Relaxed structures: amorphous SiO2/HfO2 with an oxide layer of 75% Cs and 25% Gd

Each slab has the added oxide between SiO2 below and HfO2 above. Learned potentials melted, quenched and relaxed it. DFT then relaxed only its middle, for up to 12 steps.

A slab (Cs6Gd2Hf24O102Si24), relaxed in r2SCAN:
158
Lattice="10.5 0 0 0 10.5 0 0 0 30" pbc="T T F"
O 9.739 0.756 5.163
O 1.187 9.284 5.293
O 9.006 8.667 5.491
O 8.738 3.546 5.59
O 8.251 6.157 5.575
Si 10.173 9.781 5.749
O 2.245 6.961 5.95
O 3.973 8.956 5.892
O 6.047 0.08 6.008
Si 9.345 2.083 6.074
O 5.645 2.652 6.1
O 3.972 4.904 6.099
O 6.487 8.022 6.161
Si 2.411 8.58 6.165
Si 8.047 7.609 6.288
Si 8.325 4.835 6.512
O 3.032 2.526 6.617
Si 5.438 9.182 6.567
O 0.265 2.458 6.74
Si 4.377 3.445 6.731
Si 6.451 1.424 6.812
O 8.058 1.578 6.934
Si 2.793 5.747 6.878
Si 1.647 2.975 7.372
O 1.712 4.614 7.35
O 6.914 4.845 7.358
O 10.213 9.863 7.37
O 9.506 5.06 7.624
O 2.159 9.079 7.7
O 8.411 7.379 7.897
O 3.34 6.514 8.191
O 5.422 9.258 8.211
O 5.941 1.275 8.345
O 4.755 3.789 8.291
O 0.404 7.352 8.294
Si 0.667 8.96 8.314
Si 9.608 6.411 8.523
Si 6.05 4.673 8.739
O 1.731 2.239 8.801
Si 5.307 0.031 9.208
O 7.13 3.672 9.422
O 5.641 6.104 9.384
Si 4.039 6.436 9.678
O 0.392 9.58 9.781
O 3.781 10.441 9.871
O 9.592 6.025 10.088
Si 1.695 2.705 10.371
O 3.615 7.823 10.387
O 6.19 10.381 10.522
O 0.741 3.996 10.641
O 3.788 5.298 10.824
Si 7.411 3.179 10.925
O 3.193 2.88 11.011
Si 3.47 9.307 11.031
O 1.05 1.409 11.082
O 7.909 1.669 11.244
Si 0.632 10.359 11.174
Si 10.012 4.917 11.281
O 8.634 4.069 11.437
O 5.917 3.606 11.519
Si 4.271 3.946 11.682
O 2.001 9.58 11.719
O 9.823 10.42 12.144
Si 5.841 10.461 12.137
Cs 7.412 6.975 12.236
O 4.591 9.361 12.225
Si 8.405 0.738 12.553
O 10.267 5.608 12.677
O 7.315 9.97 12.682
O 5.396 1.287 12.864
O 4.204 4.064 13.258
Cs 2.577 1.51 13.709
O 8.263 1.626 13.855
Cs 2.396 6.339 13.863
Gd 6.326 3.08 14.104
O 7.704 4.713 14.113
O 0.443 3.498 14.627
Hf 9.595 4.798 14.787
O 10.087 6.715 15.42
O 5.621 3.142 16.142
O 2.371 7.955 16.439
Cs 7.066 7.047 16.612
Cs 8.609 0.523 16.705
O 8.965 4.345 16.722
Cs 1.62 2.257 16.883
Hf 0.556 7.083 17.045
O 1.548 5.367 17.242
O 4.892 8.731 17.388
Si 3.416 8.124 17.646
Hf 5.654 3.188 18.034
O 0.3 8.903 18.024
O 4.641 1.451 18.449
O 9.803 6.345 18.514
O 3.45 6.703 18.528
O 7.521 2.595 18.579
Hf 8.81 4.391 18.628
O 6.693 4.974 18.698
O 3.744 3.714 18.855
O 2.96 9.135 18.895
O 0.278 3.743 18.994
Hf 2.157 4.915 19.026
O 7.016 10.184 18.963
Hf 5.144 10.026 19.137
Hf 0.722 9.797 19.7
O 9.833 0.802 19.774
O 1.934 1.085 19.971
O 1.562 6.266 20.337
Gd 7.5 1.285 20.427
Hf 3.739 2.151 20.366
Hf 0.28 2.398 20.491
Hf 10.089 6.862 20.516
Hf 3.449 7.569 20.467
O 8.495 5.724 20.576
O 9.559 8.716 20.625
Hf 6.48 5.265 20.676
O 4.833 6.131 20.691
O 5.014 8.759 20.749
O 5.182 0.84 20.752
O 8.911 3.167 20.893
O 2.027 3.481 20.93
O 5.524 3.488 20.907
O 1.786 8.736 21.041
O 0.078 2.13 22.572
O 3.603 2.131 22.575
O 7.091 2.128 22.578
O 0.093 7.381 22.57
O 3.613 7.382 22.568
O 7.103 7.379 22.573
O 0.096 4.656 22.77
O 3.601 4.657 22.771
O 7.097 4.659 22.776
O 0.094 9.908 22.764
O 3.599 9.91 22.762
O 7.097 9.91 22.77
Hf 1.847 8.799 23.048
Hf 1.846 3.55 23.055
Hf 5.349 3.544 23.064
Hf 8.843 3.544 23.061
Hf 5.349 8.795 23.052
Hf 8.845 8.794 23.054
Hf 0.09 0.882 24.155
Hf 3.595 0.88 24.156
Hf 7.093 0.881 24.163
Hf 0.099 6.133 24.157
Hf 3.604 6.135 24.156
Hf 7.101 6.135 24.163
O 1.838 2.18 24.522
O 5.343 2.178 24.541
O 8.837 2.178 24.539
O 1.854 7.433 24.52
O 5.354 7.432 24.531
O 8.85 7.431 24.533
O 1.85 4.993 24.579
O 5.348 4.99 24.587
O 8.852 4.988 24.585
O 1.844 10.24 24.573
O 5.341 10.235 24.579
O 8.846 10.235 24.581

A slab (Cs6Gd2Hf24O102Si24), relaxed in r2SCAN:
158
Lattice="10.5 0 0 0 10.5 0 0 0 30" pbc="T T F"
O 8.508 2.124 5.25
O 0.157 7.94 5.217
O 2.84 7.321 5.3
O 8 7.351 5.26
O 0.565 1.267 5.404
O 2.162 9.77 5.414
O 5.884 2.443 5.489
O 5.411 6.386 5.465
O 3.276 1.653 5.62
O 7.429 4.682 5.618
O 9.048 9.944 5.615
Si 1.643 8.293 5.797
Si 9.534 1 5.883
Si 7.337 3.072 5.923
Si 6.974 6.236 5.936
Si 9.2 8.319 5.866
Si 1.981 0.748 6.029
Si 3.934 6.487 6.159
Si 4.66 1.943 6.439
O 3.195 5.057 6.384
O 4.979 0.571 7.255
O 1.437 8.235 7.394
O 9.583 1.3 7.486
O 7.467 2.858 7.531
O 4.41 3.12 7.528
O 7.012 6.582 7.537
O 9.196 7.953 7.469
O 4.149 7.168 7.601
O 1.915 0.639 7.675
Si 3.121 4.091 7.672
O 1.792 3.168 7.804
O 7.395 0.229 8.101
Si 8.22 1.629 8.289
Si 5.835 0.018 8.508
Si 8.152 7.243 8.498
Si 1.863 1.843 8.766
O 5.456 9.021 8.912
O 3.178 4.97 8.987
Si 4.429 7.792 9.042
Si 1.545 8.218 8.964
O 8.87 5.958 9.269
O 1.23 6.713 9.477
O 3.054 8.514 9.541
O 5.62 1.164 9.673
O 3.211 1.884 9.653
O 7.758 8.237 9.695
O 0.523 9.216 9.706
O 8.374 1.97 9.83
O 0.747 1.733 9.923
O 4.856 6.583 10.09
Si 3.966 5.203 10.347
Si 4.566 2.141 10.454
O 4.778 3.81 10.622
Si 9.049 5.527 10.832
Si 1.33 6.367 11.052
O 8.324 4.15 11.224
Si 8.407 2.526 11.342
O 0.109 5.357 11.333
Si 7.92 8.272 11.342
Si 0.323 9.191 11.325
O 2.793 5.69 11.424
Si 0.807 1.65 11.598
O 8.407 6.725 11.707
O 9.265 9.156 11.694
O 1.12 7.807 11.847
O 1.001 0.006 11.957
O 4.636 1.554 11.959
O 9.757 2 12.032
O 7.164 2.041 12.24
O 6.679 8.723 12.175
O 1.866 2.484 12.373
Cs 3.947 9.348 12.668
Si 5.752 2.027 13.068
Cs 6.312 6.046 13.524
O 5.339 3.447 13.684
Cs 2.296 4.365 14.322
O 5.745 1.112 14.411
Cs 7.76 9.653 15.207
Hf 5.426 2.857 15.739
O 8.287 5.531 15.763
O 5.352 4.83 15.905
Cs 1.392 0.894 16.122
O 3.8 2.577 16.767
O 6.847 2.77 17.039
Gd 10.028 5.44 17.01
O 0.711 7.343 17.003
Hf 6.856 5.343 17.086
O 0.301 3.373 17.247
O 6.504 7.253 17.338
Cs 3.703 7.898 17.378
O 8.314 4.555 18.412
O 8.99 7.066 18.476
O 1.636 9.652 18.498
O 9.015 9.606 18.641
O 5.917 9.659 18.568
Hf 3.8 3.11 18.724
O 2.189 4.392 18.733
O 5.502 4.469 18.665
Hf 0.18 8.255 18.671
Hf 7.343 8.292 18.877
O 9.107 2.017 18.996
Hf 0.529 2.832 19.141
Hf 7.229 2.83 19.116
O 2.347 1.764 19.16
O 5.243 1.864 19.333
O 0.651 6.697 19.874
O 3.786 6.6 20.107
O 6.909 6.765 20.137
Hf 1.922 0.022 20.251
Hf 5.646 0.108 20.264
Hf 9.075 0.34 20.301
Gd 8.945 5.666 20.256
Hf 2.151 5.512 20.36
Hf 5.414 5.498 20.4
O 7.318 1.319 20.518
O 0.349 1.3 20.556
O 0.318 4.147 20.672
O 0.256 9.282 20.735
O 3.787 9.803 20.708
O 3.809 4.036 20.771
O 7.175 4.101 20.766
O 7.333 9.32 20.759
O 2.036 0.005 22.419
O 5.534 0.012 22.415
O 9.03 0.008 22.416
O 2.035 5.257 22.42
O 5.532 5.263 22.417
O 9.034 5.257 22.415
O 2.033 2.728 22.611
O 5.533 2.735 22.61
O 9.034 2.731 22.611
O 2.033 7.978 22.613
O 5.533 7.985 22.616
O 9.034 7.98 22.606
Hf 0.284 3.845 22.901
Hf 3.782 3.848 22.901
Hf 7.284 3.849 22.898
Hf 0.284 9.094 22.898
Hf 3.782 9.097 22.903
Hf 7.284 9.099 22.899
Hf 2.033 1.258 24.003
Hf 5.533 1.262 24
Hf 9.032 1.26 24.001
Hf 2.033 6.508 24.004
Hf 5.532 6.512 24.004
Hf 9.033 6.511 23.998
O 0.283 2.406 24.43
O 3.782 2.408 24.427
O 7.282 2.409 24.424
O 0.283 5.215 24.372
O 3.784 5.216 24.376
O 7.284 5.217 24.372
O 0.28 7.657 24.427
O 3.781 7.658 24.431
O 7.286 7.659 24.426
O 0.281 10.464 24.37
O 3.784 10.466 24.376
O 7.283 10.467 24.374

A slab (Cs6Gd2Hf24O102Si24), relaxed in r2SCAN:
158
Lattice="10.5 0 0 0 10.5 0 0 0 30" pbc="T T F"
O 2.934 7.616 5.008
O 2.021 5.082 5.162
O 2.283 10.496 5.377
O 10.009 3.853 5.527
O 4.697 5.555 5.566
Si 3.159 6.142 5.692
O 1.854 2.555 5.782
O 7.084 4.106 5.783
Si 2.674 8.983 5.89
Si 1.091 3.98 5.96
O 6.705 0.15 6.141
O 4.266 1.364 6.348
O 9.384 10.019 6.337
Si 2.622 1.268 6.36
Si 8.585 3.684 6.374
Si 6.032 5.204 6.457
O 4.204 9.258 6.468
Si 5.177 0.056 6.747
O 8.49 2.088 6.717
O 6.965 6.523 6.71
O 1.292 8.655 6.722
Si 8.154 0.487 6.868
O 9.471 7.399 6.94
Si 10.236 8.835 7.133
O 2.877 6.383 7.279
O 1.141 4.42 7.527
O 8.774 4.814 7.554
Si 8.352 6.4 7.573
O 2.164 1.002 7.92
O 5.543 4.683 7.93
Si 2.068 5.465 8.343
O 5.476 10.496 8.31
O 8.065 0.122 8.446
O 10.206 9.215 8.714
O 3.229 4.47 9.047
O 8.014 6.698 9.138
Si 2.615 0.438 9.403
Si 4.779 4.725 9.385
O 1.117 6.142 9.372
O 5.898 8.258 9.528
O 3.492 9.528 9.457
Si 5.12 9.655 9.589
Si 9.047 10.014 9.561
Si 7.279 7.708 10.164
O 1.359 0.097 10.276
O 3.501 1.465 10.316
O 5.633 3.686 10.342
Cs 9.846 3.909 10.366
O 4.729 6.075 10.364
O 9.497 0.772 10.47
O 8.248 8.939 10.48
O 5.588 0.031 10.882
Cs 1.76 7.693 11.35
Si 0.273 0.344 11.454
Si 4.407 0.937 11.582
O 6.882 6.961 11.562
Si 5.34 6.44 11.843
Si 5.812 3.502 11.966
O 10.437 9.531 12.21
O 0.779 1.667 12.279
O 4.834 2.266 12.39
O 7.287 2.996 12.439
O 5.441 4.987 12.609
O 4.513 7.624 12.645
O 3.734 10.322 12.552
Si 4.11 9.045 13.53
Si 0.485 1.798 13.891
O 9.448 2.377 13.902
Si 7.824 2.458 13.947
Cs 8.552 8.494 13.976
O 2.651 8.826 14.235
O 7.276 1.023 14.449
O 0.557 0.27 14.485
O 5.292 9.379 14.535
O 1.43 2.743 14.753
O 7.411 3.68 14.926
Cs 2.175 5.893 15.095
Si 1.608 9.724 15.221
O 4.145 3.963 15.3
O 0.691 8.577 15.91
Hf 6.241 0.057 15.96
Hf 5.877 4.282 16.027
O 2.445 0.139 16.234
O 5.832 6.257 16.215
Gd 3.065 2.352 16.299
O 5.265 1.795 16.384
O 7.2 8.919 16.764
Cs 9.892 1.745 17.036
Hf 5.564 7.671 17.546
O 4.994 9.733 17.508
O 7.354 0.825 17.56
O 6.481 3.689 17.811
O 3.341 7.658 17.905
Gd 0.912 8.342 18.074
O 3.15 4.161 18.157
O 3.699 1.475 18.4
Hf 5.822 1.955 18.428
Cs 8.715 5.194 18.396
O 1.139 6.261 18.808
O 7.159 7.616 18.85
Hf 7.654 9.644 18.842
O 9.62 9.866 18.896
O 0.847 2.978 19.143
O 5.193 6.217 19.087
Hf 3.769 10.008 19.127
Hf 3.222 6.024 19.165
O 1.811 9.85 19.302
Hf 2.92 2.874 19.671
O 6.432 0.506 19.811
O 4.965 3.027 20.045
O 5.02 8.788 20.062
O 0.028 8.133 20.459
O 2.48 4.651 20.747
Hf 6.1 7.175 20.659
Hf 0.32 10.112 20.698
Hf 0.743 6.388 20.789
O 2.827 7.329 20.794
O 4.014 0.576 20.873
Hf 0.111 2.865 20.92
O 9.465 1.206 20.985
O 1.646 1.419 20.965
O 7.42 8.857 20.973
O 7.652 3.971 21.135
O 10.066 4.793 21.123
Hf 5.825 10.142 21.704
Hf 5.898 3.425 21.798
O 4.962 5.33 21.844
O 7.344 6.49 22.18
O 6.637 1.563 22.279
O 5.271 7.961 22.424
O 1.744 9.77 22.423
O 1.379 3.126 22.548
O 9.754 9.745 22.546
O 1.597 6.385 22.563
Hf 2.955 1.133 22.685
Hf 8.561 0.991 22.837
O 4.003 2.952 22.837
Hf 8.594 4.813 22.802
O 9.64 6.603 22.8
Hf 2.898 4.746 22.862
Hf 3.186 8.17 22.871
O 9.249 2.909 23.041
O 4.182 10.094 23.109
Hf 8.257 8.113 23.208
O 7.254 9.906 23.205
O 6.685 4.326 23.582
Hf 5.811 6.19 23.661
O 3.816 6.337 23.923
Hf 0.562 9.843 24.135
Hf 0.386 2.958 24.242
O 1.774 1.175 24.348
Hf 0.5 6.496 24.261
O 9.77 0.993 24.529
O 1.855 8.221 24.501
O 1.767 4.601 24.571
O 9.79 4.784 24.582
O 7.087 7.316 24.613
O 9.828 8.254 24.686

A slab (Cs6Gd2Hf24O102Si24), relaxed in r2SCAN:
158
Lattice="10.5 0 0 0 10.5 0 0 0 30" pbc="T T F"
O 0.076 7.246 5.101
O 2.615 6.814 5.277
O 7.717 6.801 5.63
O 3.907 4.44 5.682
O 1.752 9.341 5.743
O 5.443 2.107 5.768
O 6.523 4.466 5.819
O 3.986 0.092 5.927
O 5.176 6.732 5.92
Si 1.427 7.761 5.853
Si 9.23 7.217 6.03
Si 3.738 6.014 6.11
O 6.92 10.473 6.113
Si 5.208 3.607 6.245
O 9.103 8.836 6.216
Si 5.449 0.635 6.447
Si 6.545 5.991 6.386
Si 2.524 10.424 6.675
O 1.488 1.186 6.901
Si 8.323 10.082 6.884
O 9.348 0.839 7.086
O 10.342 3.313 7.115
O 9.539 5.99 7.075
O 1.266 7.563 7.47
Si 0.108 1.765 7.595
O 3.376 6.123 7.695
O 5.057 3.62 7.861
Si 10.142 4.735 7.895
O 6.45 5.825 8.037
O 5.37 0.556 8.067
O 2.964 9.984 8.194
O 7.96 9.428 8.31
O 1.083 5.178 8.506
Si 2.001 6.512 8.466
Si 5.653 4.68 8.924
Si 4.172 0.146 9.072
O 0.391 1.794 9.179
O 9.192 4.481 9.159
O 6.783 4.068 9.933
O 2.163 7.202 9.874
Si 8.284 9.433 9.895
O 4.042 1.505 9.982
O 4.445 5.033 9.971
O 9.507 10.417 10.153
O 4.139 9.524 10.3
Si 0.321 0.765 10.425
O 8.751 7.973 10.396
Si 8.284 4.346 10.47
O 1.561 10.245 10.465
O 7.067 9.995 10.81
Si 2.844 9.748 11.296
O 8.739 3.128 11.392
O 8.426 5.662 11.425
Si 1.861 6.958 11.434
Si 4.238 1.662 11.602
Si 4.144 4.83 11.582
O 0.282 6.827 11.749
Si 9.159 7.082 11.689
O 0.239 1.526 11.834
O 3.828 3.196 11.923
O 2.665 5.622 11.873
O 2.43 8.373 12.068
O 5.713 1.258 12.195
Si 6.97 0.199 12.281
O 3.268 0.495 12.287
Si 9.417 2.197 12.554
O 5.206 5.374 12.575
O 8.277 1.02 12.717
O 8.71 7.737 13.091
O 6.81 9.545 13.427
O 9.802 2.879 13.91
Cs 4.522 7.784 13.924
Cs 7.304 4.458 14.098
Si 7.914 8.591 14.309
Cs 2.044 4.043 14.404
O 7.14 7.442 15.186
O 8.818 9.498 15.226
O 2.339 6.845 15.598
Cs 0.315 0.927 15.975
Cs 6.616 1.128 16.023
Cs 10.154 6.799 16.12
O 4.901 5.626 16.731
O 7.989 5.021 16.925
Hf 6.683 6.472 16.991
O 4.645 8.544 17.017
Hf 3.409 6.96 17.116
O 6.885 7.871 18.379
O 6.619 2.872 18.522
O 2.746 2.937 18.633
O 10.023 2.99 18.625
O 2.766 5.599 18.608
O 6.293 0.13 18.693
O 2.913 0.158 18.739
O 2.715 8.148 18.68
O 10.19 8.182 18.697
O 10.191 0.286 18.755
O 10.063 5.465 18.819
Gd 4.702 4.148 18.857
Hf 8.264 4.211 18.925
O 6.518 5.481 18.887
Hf 4.607 9.483 18.869
Gd 8.32 9.452 18.943
Hf 1.166 4.116 19.194
Hf 1.203 9.422 19.296
O 4.792 7.939 20.146
Hf 6.48 1.579 20.199
Hf 2.974 1.579 20.267
Hf 9.934 1.629 20.28
Hf 2.959 6.8 20.341
Hf 9.995 6.849 20.293
Hf 6.58 6.861 20.316
O 4.726 2.623 20.412
O 8.222 2.754 20.419
O 1.179 2.733 20.622
O 8.272 7.963 20.564
O 4.642 0.148 20.707
O 8.226 0.284 20.709
O 8.263 5.436 20.689
O 4.599 5.486 20.724
O 1.241 7.988 20.714
O 1.252 0.231 20.801
O 1.294 5.445 20.75
O 2.965 1.365 22.403
O 6.471 1.361 22.401
O 9.975 1.365 22.404
O 2.961 6.613 22.386
O 6.471 6.607 22.383
O 9.978 6.613 22.385
O 2.973 4.084 22.597
O 6.472 4.079 22.587
O 9.973 4.083 22.596
O 2.971 9.338 22.587
O 6.473 9.333 22.58
O 9.976 9.337 22.587
Hf 1.222 5.201 22.875
Hf 4.723 5.195 22.87
Hf 8.223 5.194 22.87
Hf 1.223 10.457 22.884
Hf 4.723 10.451 22.879
Hf 8.224 10.45 22.88
Hf 2.972 2.614 23.99
Hf 6.473 2.612 23.987
Hf 9.973 2.614 23.991
Hf 2.971 7.862 23.972
Hf 6.473 7.859 23.966
Hf 9.975 7.861 23.971
O 1.221 6.568 24.35
O 4.721 6.566 24.337
O 8.224 6.563 24.338
O 1.222 1.318 24.366
O 4.723 1.315 24.357
O 8.223 1.313 24.359
O 1.223 3.763 24.41
O 4.726 3.76 24.409
O 8.219 3.759 24.408
O 1.223 9.011 24.403
O 4.725 9.007 24.398
O 8.222 9.004 24.396

A slab (Cs6Gd2Hf24O102Si24), relaxed in r2SCAN:
158
Lattice="10.5 0 0 0 10.5 0 0 0 30" pbc="T T F"
O 3.533 9.895 5.202
O 1.272 0.677 5.29
O 3.287 2.171 5.257
O 9.991 2.781 5.644
O 3.229 7.18 5.551
Si 2.821 0.724 5.804
O 2.45 4.68 5.768
O 5.011 3.895 5.945
O 9.232 0.253 5.994
Si 0.002 1.269 6.051
O 7.404 2.807 6.101
Si 3.462 3.5 6.164
Si 3.416 8.642 6.232
Si 2.376 6.126 6.462
Si 8.826 3.444 6.572
O 0.836 6.633 6.624
O 8.62 5.064 6.671
Si 6.089 3.212 6.949
O 1.993 8.897 7.028
O 7.237 9.408 7.119
O 4.726 8.61 7.165
Si 8.752 9.887 7.293
O 3.221 0.674 7.411
O 6.768 6.92 7.365
O 9.786 8.64 7.465
O 0.48 1.343 7.611
Si 0.744 7.982 7.555
O 5.498 1.942 7.771
O 3.233 3.182 7.763
Si 7.53 5.58 7.787
Si 6.188 8.374 7.783
O 6.457 4.384 8
O 3.021 6.167 7.977
O 9.069 2.975 8.114
Si 3.953 1.817 8.312
O 8.807 0.345 8.612
Si 9.789 1.639 8.671
O 1.082 7.41 9.056
O 1.051 4.686 9.215
O 8.25 5.805 9.248
Si 2.008 6.06 9.293
O 6.157 8.6 9.37
O 3.735 1.882 9.89
O 10.417 2.131 10.044
Si 0.438 3.685 10.346
O 2.87 5.941 10.606
Cs 6.947 2.726 10.822
Si 8.841 5.866 10.814
Si 5.52 8.48 10.846
O 9.655 4.38 11.016
O 4.333 9.632 10.975
O 5.037 6.985 11.115
Si 3.158 2.676 11.231
O 9.756 7.02 11.306
O 1.642 3.26 11.354
O 4.072 3.972 11.478
O 7.548 5.617 11.802
Si 4.088 5.757 11.803
O 6.652 8.998 11.916
O 3.115 1.34 12.202
Si 3.851 10.388 12.339
O 3.106 6.52 12.937
Cs 10.2 9.303 12.891
O 5.254 5.322 12.982
O 7.709 0.774 13.056
O 2.955 9.301 13.145
Si 6.666 10.085 13.135
O 5.173 0.275 13.198
Si 6.833 5.444 13.255
Cs 0.636 4.958 13.782
Si 3.15 7.822 13.893
O 7.444 4.144 14
O 7.005 6.719 14.291
O 4.601 7.897 14.64
O 6.84 9.319 14.559
O 1.832 7.685 14.787
Gd 7.651 2.146 14.903
Si 6.197 7.903 15.091
O 9.498 1.594 15.639
Cs 4.066 0.472 16.243
O 10.191 9.115 16.277
Cs 4.774 4.942 16.355
Hf 1.083 7.71 16.646
O 6.351 7.797 16.662
O 6.632 2.316 16.801
Cs 8.743 5.287 16.792
O 1.714 5.748 16.852
Hf 10.318 0.466 17.015
O 1.373 1.756 17.203
O 2.303 8.955 17.274
O 8.706 0.37 18.398
Gd 7.228 8.861 18.483
O 5.958 0.213 18.607
O 8.701 7.319 18.619
Hf 7.211 1.865 18.658
O 8.452 3.419 18.713
O 3.274 3.678 18.688
Hf 2.103 5.467 18.778
O 0.829 7.185 18.883
O 3.385 7.151 18.865
O 0.693 10.495 18.862
O 3.203 0.282 19.006
Hf 1.929 1.992 19.105
O 0.701 4.185 19.298
Hf 2.041 8.953 19.33
O 5.591 5.374 19.915
O 5.733 2.217 20.03
O 5.723 8.692 20.093
Hf 4.739 0.177 20.226
Hf 9.581 3.578 20.307
Hf 9.688 7.334 20.268
Hf 9.797 0.15 20.366
O 0.417 1.919 20.412
Hf 4.495 3.756 20.354
Hf 4.639 7.054 20.371
O 0.52 8.928 20.701
O 8.476 9.006 20.708
O 8.418 1.784 20.771
O 3.26 2.019 20.809
O 3.113 5.408 20.798
O 8.939 5.463 20.803
O 3.353 8.963 20.839
O 4.431 0.187 22.429
O 9.682 0.177 22.444
O 4.431 3.684 22.43
O 9.684 3.679 22.446
O 4.433 7.186 22.426
O 9.684 7.181 22.447
O 1.904 0.181 22.625
O 7.156 0.19 22.636
O 1.906 3.684 22.628
O 7.158 3.687 22.635
O 1.903 7.184 22.623
O 7.16 7.189 22.635
Hf 3.023 1.933 22.911
Hf 8.274 1.937 22.93
Hf 3.022 5.436 22.91
Hf 8.275 5.437 22.931
Hf 3.022 8.934 22.908
Hf 8.274 8.939 22.929
Hf 0.442 0.18 24.023
Hf 5.683 0.189 24.018
Hf 0.443 3.681 24.025
Hf 5.684 3.688 24.018
Hf 0.442 7.182 24.025
Hf 5.684 7.189 24.015
O 1.593 1.93 24.442
O 4.393 1.94 24.386
O 9.651 1.931 24.399
O 1.59 5.435 24.443
O 4.391 5.441 24.384
O 6.831 5.439 24.447
O 9.647 5.429 24.403
O 1.591 8.929 24.443
O 4.391 8.938 24.382
O 6.831 8.94 24.448
O 9.647 8.937 24.402
O 6.834 1.94 24.453

A slab (Cs6Gd2Hf24O102Si24), relaxed in r2SCAN:
158
Lattice="10.5 0 0 0 10.5 0 0 0 30" pbc="T T F"
O 6.418 1.572 5.205
O 6.151 4.342 5.231
O 4.098 6.416 5.206
O 1.29 6.825 5.25
O 8.534 3.008 5.378
O 9.166 7.465 5.35
O 7.341 9.453 5.511
O 0.769 2.7 5.777
Si 6.956 3.012 5.774
O 10.021 4.987 5.839
Si 5.498 5.743 5.838
O 6.619 6.899 5.782
O 4.811 10.078 5.77
Si 2.75 7.057 5.945
Si 6.309 0.128 5.964
Si 10.364 6.546 5.98
Si 7.791 7.989 6.065
O 2.642 0.963 6.235
Si 9.867 3.431 6.185
O 2.774 8.665 6.176
Si 3.431 10.082 6.598
Si 2.055 2.389 6.733
O 3.116 3.634 6.753
O 5.06 5.32 7.344
O 2.64 6.227 7.339
O 6.863 2.955 7.407
O 6.517 0.387 7.549
O 10.346 6.828 7.591
Si 3.524 4.917 7.697
O 8.091 8.083 7.672
O 9.66 3.035 7.76
O 3.594 10.123 8.205
O 1.585 2.335 8.291
Si 6.589 1.735 8.434
Si 9.029 7.041 8.511
O 8.13 5.674 8.685
O 8.129 1.467 8.945
Si 0.216 2.982 8.989
O 3.558 4.634 9.295
O 0.208 4.485 9.65
Si 3.151 9.591 9.7
O 5.789 1.506 9.804
O 1.611 9.021 9.778
O 9.624 9.906 9.794
O 9.825 7.286 9.969
O 4.164 8.341 10.027
Si 9.032 0.884 10.107
O 6.085 4.363 10.131
Si 7.222 5.52 10.069
O 10.275 1.951 10.181
O 6.508 6.962 10.322
Si 4.477 4.304 10.614
Si 0.165 8.875 10.551
Si 10.105 5.572 10.747
O 3.372 0.293 10.754
O 6.368 9.524 10.808
Si 5.526 8.141 10.883
Si 6.415 0.621 11.083
O 8.493 5.253 11.083
O 3.942 2.898 11.166
O 7.997 0.937 11.39
O 4.383 5.394 11.802
Si 3.829 1.418 11.895
O 0.486 5.823 11.97
O 0.085 8.896 12.09
O 5.421 1.028 12.275
O 5.162 7.788 12.429
Cs 0.717 3.096 12.969
Si 4.504 6.411 13.086
O 2.95 1.408 13.175
Cs 8.986 7.048 13.719
O 3.095 6.661 13.787
O 5.62 5.947 14.218
Cs 2.038 9.384 14.228
O 0.581 5.158 14.864
O 3.831 4.322 15.187
Cs 5.076 1.77 15.481
Hf 2.34 5.697 15.468
Si 5.01 5.334 15.677
Cs 6.054 8.721 16.077
Cs 10.436 1.427 16.345
O 4.201 6.518 16.452
O 6.11 4.595 16.561
O 2.802 0.23 16.729
O 1.503 7.012 16.723
Gd 10.221 5.357 16.846
O 8.785 3.763 16.912
O 7.693 0.213 17.149
O 8.195 6.537 17.127
O 1.827 4.337 17.267
Hf 7.438 4.558 18.004
Gd 2.842 7.407 18.426
Hf 3.009 0.328 18.569
O 4.188 2.106 18.687
O 4.365 9.182 18.66
O 9.562 8.967 18.824
Hf 8.179 0.1 18.923
O 9.232 1.831 18.943
Hf 2.705 3.616 18.854
O 3.799 5.383 18.984
O 9.452 5.531 18.971
Hf 8.306 7.313 18.96
O 1.599 1.77 19.09
O 6.732 6.111 19.342
O 7.009 8.768 19.334
O 1.776 9.425 19.312
O 6.355 3.628 19.565
O 1.234 7.007 20.022
O 6.553 0.564 20.098
O 1.273 3.989 20.164
Hf 10.495 2.144 20.331
Hf 5.352 9.216 20.345
Hf 5.322 2.095 20.353
Hf 5.184 5.419 20.354
Hf 0.288 8.859 20.417
Hf 0.046 5.475 20.582
O 4.08 0.322 20.785
O 4.522 7.329 20.783
O 9.855 0.21 20.861
O 4.058 3.704 20.863
O 9.381 3.752 20.922
O 9.291 7.288 20.855
O 2.272 2.019 22.43
O 7.521 2.019 22.432
O 2.272 5.522 22.43
O 7.521 5.52 22.432
O 2.272 9.019 22.429
O 7.522 9.018 22.431
O 4.801 2.019 22.628
O 10.049 2.017 22.632
O 4.801 5.518 22.627
O 10.049 5.516 22.63
O 4.8 9.019 22.626
O 10.05 9.017 22.629
Hf 3.689 0.27 22.914
Hf 8.939 0.265 22.917
Hf 3.688 3.769 22.913
Hf 8.937 3.766 22.918
Hf 3.687 7.268 22.912
Hf 8.937 7.266 22.917
Hf 1.025 2.016 24.017
Hf 6.274 2.017 24.017
Hf 1.025 5.515 24.017
Hf 6.274 5.518 24.017
Hf 1.026 9.015 24.016
Hf 6.273 9.018 24.016
O 2.322 0.268 24.386
O 5.129 0.269 24.439
O 7.571 0.267 24.389
O 10.38 0.265 24.442
O 2.32 3.768 24.385
O 5.129 3.769 24.44
O 7.57 3.769 24.391
O 10.38 3.766 24.445
O 2.321 7.269 24.388
O 5.13 7.269 24.439
O 7.571 7.269 24.391
O 10.381 7.266 24.442
